Relaxed structures from a DFT study of the gas-phase ligand exchange In(CH3)3 + SiH2Cl2 → In(CH3)2Cl + SiH2ClCH3

They can include metastable forms and fragments. Learned potentials proposed many of the starting structures.

The products' complex (3 C, 2 Cl, 11 H, 1 In and 1 Si atoms, singlet), relaxed in ωB97X-D3(BJ):
18
pbc="F F F"
In -0.38 -1.048 -1.052
C -0.521 -2.196 0.734
H -0.54 -1.519 1.601
H -1.454 -2.779 0.733
H 0.326 -2.889 0.842
C -0.308 1.572 2.159
H 0.26 0.932 2.853
H -1.142 1.002 1.727
H -0.724 2.418 2.729
C 0.37 -1.248 -3.03
H -0.392 -1.709 -3.677
H 0.598 -0.248 -3.425
H 1.279 -1.866 -3.064
Cl -1.943 0.761 -0.954
Si 0.791 2.224 0.824
H 1.945 2.973 1.374
H 0.116 3.016 -0.219
Cl 1.72 0.605 -0.156
